Relaxed point defects in Ba2TaAlO6 (P-3m1)

Each is one defect in a periodic cell, named by the atoms that it adds and removes. Nearby atoms may have rearranged, and its site needn't be the most stable one. Unless it was free, the lattice is the bulk crystal's, which may come from another functional.

One interstitial Cu atom (Al9Ba18CuO54Ta9, charge +1), loosely relaxed in r2SCAN:
91
Lattice="8.5767 4.9518 0 0 9.9036 0 0 0 13.9113" pbc="T T T"
Ba 5.716 13.203 0.927
O 1.444 0.834 1.135
O 2.861 3.292 1.117
O 1.413 5.785 1.134
O 4.295 5.779 1.118
O 7.139 5.778 1.118
O 5.716 8.233 1.134
O 4.282 10.733 1.117
O 7.153 10.733 1.118
O 8.574 13.196 1.118
Ba 0 3.3 1.397
Ba 2.859 8.252 1.397
Al 2.864 1.653 2.093
Al 5.717 6.596 2.093
Al 8.572 11.555 2.093
O 5.716 5.178 3.416
O 4.094 12.266 3.418
O 7.347 12.261 3.415
O 1.584 2.386 3.468
Ba 2.847 4.957 3.476
O 0.002 5.126 3.47
O 1.279 7.337 3.47
O 4.442 7.339 3.469
O 6.994 7.34 3.469
Ba 0.012 9.909 3.478
Ba 5.718 9.889 3.476
O 2.857 10.08 3.469
Cu 5.724 13.204 3.48
Ta 0.021 6.589 4.842
Ta 5.718 6.625 4.842
Ta 2.839 11.541 4.841
Ba 0 3.299 5.609
Ba 2.858 8.252 5.609
O 1.394 0.806 5.865
O 2.872 3.337 5.861
O 4.263 5.746 5.861
O 7.17 5.745 5.862
O 1.463 5.756 5.867
O 5.716 8.292 5.865
O 4.326 10.722 5.862
O 7.108 10.723 5.861
O 8.56 13.24 5.861
Ba 5.715 3.3 6.033
Al 0.006 0.003 6.971
Al 2.851 4.955 6.972
Al 5.717 9.894 6.972
O 0.001 1.613 8.057
O 1.459 4.144 8.056
O 4.248 4.148 8.1
O 2.856 6.565 8.056
O 1.398 9.097 8.054
O 4.319 9.093 8.056
O 7.114 9.094 8.054
O 5.717 11.507 8.101
O 7.186 14.051 8.102
Ba 2.851 1.646 8.336
Ba 0.005 6.596 8.336
Ba 5.715 6.61 8.336
Ta 2.857 8.252 9.098
Ta 8.574 8.252 9.098
Ta 5.715 3.3 9.17
Ba 0.013 0.008 10.442
Ba 2.84 4.96 10.44
Ba 5.715 9.885 10.44
O 1.277 2.566 10.455
O 4.432 2.56 10.474
O 5.715 4.781 10.474
O 1.576 7.518 10.455
O 4.132 7.512 10.456
O 7.297 7.511 10.455
O 2.86 9.729 10.455
O 8.57 9.728 10.455
O 6.997 12.464 10.474
Al 5.715 3.3 11.789
Al 2.857 8.252 11.807
Al 8.575 8.252 11.807
Ba 2.852 1.647 12.521
Ba 0.002 6.6 12.522
Ba 5.716 6.606 12.521
O 4.288 4.125 12.748
O 7.143 4.124 12.748
O 5.716 11.554 12.747
O 0.009 1.666 12.779
O 1.408 4.127 12.779
O 2.846 6.618 12.779
O 1.448 9.078 12.78
O 4.278 9.06 12.779
O 7.154 9.059 12.78
Ta 0.027 0.015 13.909
Ta 2.83 4.967 13.909
Ta 5.717 9.87 13.91

One interstitial Cu atom (Al9Ba18CuO54Ta9, charge +3, atomic moments summing to 1.9 μB), loosely relaxed in r2SCAN:
91
Lattice="8.5767 4.9518 0 0 9.9036 0 0 0 13.9113" pbc="T T T"
Ba 5.709 13.196 0.848
O 2.87 3.287 1.123
O 1.405 5.778 1.141
O 4.295 5.755 1.123
O 7.124 5.756 1.118
O 5.709 8.231 1.141
O 1.432 10.727 1.14
O 4.283 10.74 1.118
O 7.133 10.741 1.12
O 8.546 13.191 1.119
Ba 2.849 8.244 1.345
Ba 8.568 8.246 1.346
Al 5.712 6.589 2.053
Al 2.855 11.546 2.052
Al 8.557 11.553 2.053
Cu 5.7 3.296 3.45
O 5.713 5.069 3.414
Ba 5.708 9.818 3.45
Ba 0.056 9.934 3.449
O 4.171 12.303 3.414
O 7.24 12.312 3.413
O 1.671 2.41 3.457
Ba 2.78 4.984 3.451
O 4.456 7.231 3.457
O 6.974 7.235 3.461
O 1.173 7.367 3.46
O 2.927 10.131 3.461
O 8.491 10.138 3.459
Ta 0.014 6.582 4.902
Ta 5.713 6.624 4.902
Ta 2.825 11.528 4.902
Ba 2.851 8.241 5.658
Ba 8.57 8.248 5.658
O 2.874 3.334 5.849
O 4.256 5.727 5.849
O 7.164 5.729 5.854
O 1.448 5.754 5.854
O 5.709 8.28 5.853
O 1.39 10.703 5.853
O 4.327 10.72 5.853
O 7.088 10.723 5.851
O 8.543 13.24 5.852
Ba 5.708 13.197 6.087
Al 2.852 4.942 6.999
Al 5.708 9.899 7.001
Al 8.564 14.846 7.002
O 1.448 4.137 8.04
O 2.848 6.561 8.04
O 8.569 6.562 8.041
O 1.392 9.089 8.038
O 4.308 9.085 8.041
O 7.108 9.086 8.038
O 4.239 4.142 8.097
O 5.708 11.501 8.099
O 7.177 14.045 8.1
Ba 5.707 6.601 8.385
Ba 2.844 11.543 8.385
Ba 8.571 11.544 8.384
Ta 2.848 8.245 9.103
Ta 8.566 8.246 9.103
Ta 5.707 3.294 9.181
Ba 0.006 0.003 10.439
Ba 2.83 4.955 10.44
Ba 5.706 9.876 10.439
O 1.267 2.561 10.452
O 4.423 2.553 10.471
O 5.706 4.776 10.471
O 1.569 7.511 10.452
O 4.122 7.506 10.452
O 7.291 7.506 10.453
O 2.851 9.72 10.453
O 8.563 9.72 10.452
O 6.989 12.457 10.471
Al 5.707 3.294 11.777
Al 2.848 8.245 11.805
Al 8.567 8.246 11.806
Ba 2.843 1.64 12.508
Ba 5.707 6.602 12.509
Ba 8.572 11.543 12.508
O 4.277 4.12 12.735
O 5.707 11.545 12.732
O 7.138 14.024 12.732
O 1.399 4.117 12.785
O 2.841 6.613 12.785
O 8.575 6.613 12.785
O 1.44 9.069 12.786
O 4.267 9.054 12.784
O 7.149 9.054 12.786
Ta 2.825 4.959 13.893
Ta 0.014 9.91 13.891
Ta 5.708 9.868 13.891

One interstitial Cu atom (Al9Ba18CuO54Ta9, charge -1), loosely relaxed in r2SCAN:
91
Lattice="8.5767 4.9518 0 0 9.9036 0 0 0 13.9113" pbc="T T T"
Ta 5.718 9.93 0.006
O 1.446 0.852 1.129
O 2.859 3.317 1.115
O 1.413 5.806 1.126
O 4.289 5.844 1.062
O 7.149 5.844 1.058
O 5.72 8.27 1.114
O 4.285 10.763 1.114
O 7.156 10.763 1.125
O 8.571 13.221 1.134
Ba 0.019 3.33 1.39
Ba 5.72 3.332 1.353
Ba 2.853 8.287 1.39
Al 5.721 6.642 2.037
Al 2.86 1.689 2.142
Al 0.002 6.635 2.121
O 5.724 5.239 3.234
O 4.158 2.454 3.397
O 4.427 7.409 3.414
O 7.03 7.406 3.411
O 2.918 10.136 3.441
O 8.547 10.125 3.445
O 7.271 12.33 3.441
Ba 0.1 0.089 3.48
O 1.639 2.419 3.465
Ba 2.792 5.008 3.463
O 1.237 7.364 3.457
Ba 5.722 9.899 3.462
Ta 5.731 6.682 4.747
Ta 8.463 11.602 4.834
Ta 3.036 11.609 4.867
Ba 5.703 3.957 5.368
Ba 0.076 3.287 5.569
Ba 2.778 8.211 5.56
O 2.845 3.425 5.83
O 8.551 13.293 5.837
O 1.45 0.865 5.869
O 1.387 5.8 5.874
O 4.131 5.925 5.852
O 7.314 5.926 5.868
O 5.754 8.235 5.931
O 7.198 10.526 5.94
O 4.107 10.32 5.992
Cu 5.523 11.59 6.089
Al 0.051 0.049 6.924
Al 2.82 4.989 6.929
Al 5.728 9.563 7.136
O 4.262 4.123 8.037
O 1.419 9.059 8.049
O 7.174 14.016 8.033
O 0.047 1.549 8.133
O 1.455 4.11 8.061
O 2.817 6.502 8.116
O 7.119 8.971 8.146
O 4.371 8.936 8.187
O 5.716 11.346 8.151
Ba 5.727 6.529 8.322
Ba 2.866 11.495 8.31
Ba 8.562 11.504 8.302
Ta 5.716 13.161 9.038
Ta 0.048 3.241 9.136
Ta 2.823 8.186 9.132
O 5.721 4.735 10.417
Ba 2.87 4.915 10.439
O 4.439 12.447 10.439
O 6.995 12.445 10.436
Ba 8.569 14.815 10.439
O 1.319 2.538 10.482
O 0.013 4.748 10.47
O 1.541 7.488 10.473
O 4.106 7.464 10.513
O 7.324 7.476 10.503
O 2.848 9.697 10.467
Ba 5.719 9.864 10.483
Al -0.001 3.299 11.831
Al 2.862 8.248 11.829
Al 5.721 13.195 11.766
Ba 5.719 6.594 12.522
Ba 2.864 11.555 12.542
Ba 8.574 11.554 12.536
O 0.032 1.667 12.77
O 1.413 4.126 12.779
O 4.3 4.128 12.759
O 7.143 4.125 12.758
O 2.828 6.621 12.773
O 1.448 9.074 12.785
O 4.277 9.076 12.788
O 7.165 9.077 12.793
O 5.722 11.572 12.76
Ta 0.005 0.018 13.906
Ta 2.858 4.969 13.903

One interstitial Cu atom (Al9Ba18CuO54Ta9, atomic moments summing to 0.8 μB), loosely relaxed in r2SCAN:
91
Lattice="8.5767 4.9518 0 0 9.9036 0 0 0 13.9113" pbc="T T T"
Ta 5.718 9.917 0.012
O 1.441 0.851 1.11
O 2.868 3.309 1.131
O 1.415 5.802 1.113
O 4.29 5.828 1.075
O 7.143 5.828 1.071
O 5.716 8.266 1.122
O 4.283 10.761 1.123
O 7.15 10.761 1.129
O 8.567 13.213 1.133
Ba 5.718 3.329 1.35
Ba 0 3.327 1.372
Ba 2.856 8.276 1.371
Al 2.857 1.668 2.088
Al 5.717 6.638 2.051
Al 8.574 11.574 2.092
O 5.716 5.227 3.28
Ba 0.03 0.067 3.442
O 1.568 2.434 3.43
Ba 2.824 5.025 3.443
O 0.004 5.18 3.425
O 1.281 7.382 3.438
O 4.416 7.41 3.417
O 7.018 7.41 3.417
O 2.842 10.134 3.413
O 4.149 2.427 3.456
Ba 5.713 9.932 3.478
O 7.281 12.33 3.458
Ta 2.848 1.722 4.788
Ta 5.718 6.698 4.751
Ta 8.573 11.618 4.797
Ba 5.719 3.864 5.363
Ba 0.022 3.319 5.594
Ba 2.829 8.268 5.592
O 1.384 0.854 5.834
O 2.863 3.397 5.825
O 1.456 5.803 5.847
O 8.561 13.296 5.828
O 4.174 5.894 5.861
O 7.253 5.899 5.871
O 5.719 8.296 5.918
O 4.111 10.568 5.885
O 7.287 10.578 5.905
Cu 5.683 11.544 6.234
Al 0.015 0.032 6.931
Al 2.847 4.982 6.933
Al 5.74 9.526 7.203
O 4.275 4.1 8.025
O 1.414 9.063 8.04
O 7.172 14.006 8.031
O 0.044 1.551 8.117
O 1.463 4.11 8.051
O 2.832 6.505 8.113
O 4.328 8.968 8.143
O 7.133 8.962 8.143
O 5.728 11.333 8.206
Ba 5.723 6.519 8.338
Ba 2.876 11.499 8.298
Ba 8.572 11.501 8.304
Ta 0.066 3.23 9.148
Ta 2.809 8.186 9.141
Ta 5.722 13.171 9.085
O 5.719 4.745 10.426
Ba 2.869 4.917 10.446
Ba 8.573 14.818 10.444
O 1.328 2.529 10.479
O 0.021 4.742 10.472
O 1.54 7.483 10.472
O 4.114 7.476 10.499
O 7.329 7.473 10.499
O 2.845 9.697 10.467
Ba 5.721 9.856 10.507
O 4.438 12.449 10.453
O 7.002 12.449 10.455
Al 2.864 8.248 11.832
Al 8.574 8.249 11.837
Al 5.718 13.188 11.794
Ba 5.718 6.594 12.528
Ba 2.862 11.549 12.534
Ba 8.576 11.549 12.535
O 0.02 1.66 12.768
O 1.417 4.113 12.785
O 4.303 4.12 12.768
O 7.133 4.119 12.765
O 2.839 6.612 12.768
O 1.442 9.065 12.784
O 4.274 9.075 12.794
O 7.163 9.074 12.798
O 5.718 11.566 12.774
Ta 2.861 4.965 13.898
Ta 8.573 4.965 13.897

One interstitial Cu atom (Al9Ba18CuO54Ta9, charge +2, atomic moments summing to 0.9 μB), loosely relaxed in r2SCAN:
91
Lattice="8.5767 4.9518 0 0 9.9036 0 0 0 13.9113" pbc="T T T"
Ba 5.708 3.304 0.872
O 1.444 0.836 1.142
O 2.867 3.296 1.118
O 1.412 5.785 1.141
O 4.294 5.771 1.119
O 7.13 5.762 1.12
O 5.714 8.232 1.142
O 4.292 10.749 1.121
O 7.148 10.737 1.122
O 8.566 13.197 1.121
Ba 8.574 8.249 1.374
Ba 2.858 8.256 1.374
Al 2.874 1.667 2.079
Al 5.709 6.58 2.079
Al 8.571 11.555 2.076
O 4.156 2.434 3.428
O 5.687 5.093 3.424
O 7.314 12.279 3.396
Ba 0.051 0.036 3.466
O 1.626 2.402 3.469
Ba 2.824 4.97 3.462
O 4.447 7.298 3.472
O 6.977 7.26 3.459
O 1.231 7.358 3.471
Ba 5.71 9.843 3.465
O 2.918 10.134 3.459
O 8.543 10.104 3.474
Cu 5.773 13.18 3.457
Ta 2.842 1.651 4.871
Ta 0.037 6.578 4.878
Ta 5.706 6.618 4.871
Ba 8.571 8.244 5.636
Ba 2.861 8.261 5.636
O 7.102 10.728 5.848
O 8.554 13.241 5.849
O 1.405 0.811 5.856
O 2.876 3.344 5.864
O 4.259 5.738 5.863
O 7.17 5.737 5.856
O 1.464 5.756 5.868
O 5.717 8.281 5.857
O 4.333 10.727 5.856
Ba 5.712 3.302 6.068
Al 0 0.001 6.985
Al 2.855 4.952 6.993
Al 5.715 9.901 6.985
O 0.001 1.614 8.048
O 1.398 9.096 8.044
O 4.318 9.092 8.047
O 7.115 9.094 8.043
O 1.457 4.144 8.051
O 4.248 4.148 8.101
O 2.856 6.567 8.051
O 5.717 11.508 8.099
O 7.185 14.05 8.1
Ba 2.85 1.645 8.359
Ba 0.002 6.599 8.362
Ba 5.715 6.609 8.359
Ta 2.856 8.253 9.1
Ta 8.573 8.252 9.1
Ta 5.716 3.3 9.178
Ba 0.013 0.009 10.441
Ba 2.837 4.962 10.441
Ba 5.714 9.884 10.44
O 1.274 2.567 10.455
O 4.432 2.559 10.473
O 5.715 4.782 10.473
O 1.576 7.52 10.454
O 4.13 7.514 10.455
O 7.297 7.511 10.453
O 2.859 9.728 10.454
O 8.568 9.727 10.454
O 6.998 12.463 10.473
Al 5.715 3.3 11.781
Al 2.855 8.254 11.809
Al 8.573 8.252 11.809
Ba 2.85 1.647 12.519
Ba 0.001 6.6 12.518
Ba 5.715 6.608 12.519
O 4.284 4.127 12.738
O 7.145 4.126 12.738
O 5.716 11.553 12.739
O 0.006 1.667 12.785
O 1.405 4.128 12.783
O 2.844 6.62 12.783
O 1.446 9.079 12.784
O 4.275 9.062 12.785
O 7.153 9.06 12.785
Ta 0.025 0.015 13.905
Ta 2.825 4.969 13.9
Ta 5.716 9.871 13.905
